Relaxed crystal structures

SrCa2Si2As4 (C2/c), relaxed in r2SCAN:
{"group": "C2/c", "cell": {"a": 9.119, "b": 16.299, "c": 7.261, "beta": 123.41}, "sites": [["Ca", "4e", 0, 0.0579, 0.25], ["Ca", "4e", 0, 0.5617, 0.25], ["Sr", "4e", 0, 0.8148, 0.25], ["Si", "8f", 0.153, 0.3227, 0.343], ["As", "8f", 0.2441, 0.4394, 0.25], ["As", "8f", 0.2422, 0.1929, 0.2766]]}

Sr2Si (Fm-3m), relaxed in r2SCAN:
{"group": "Fm-3m", "cell": {"a": 7.626}, "sites": [["Si", "4a", 0, 0, 0], ["Sr", "8c", 0.25, 0.25, 0.25]]}
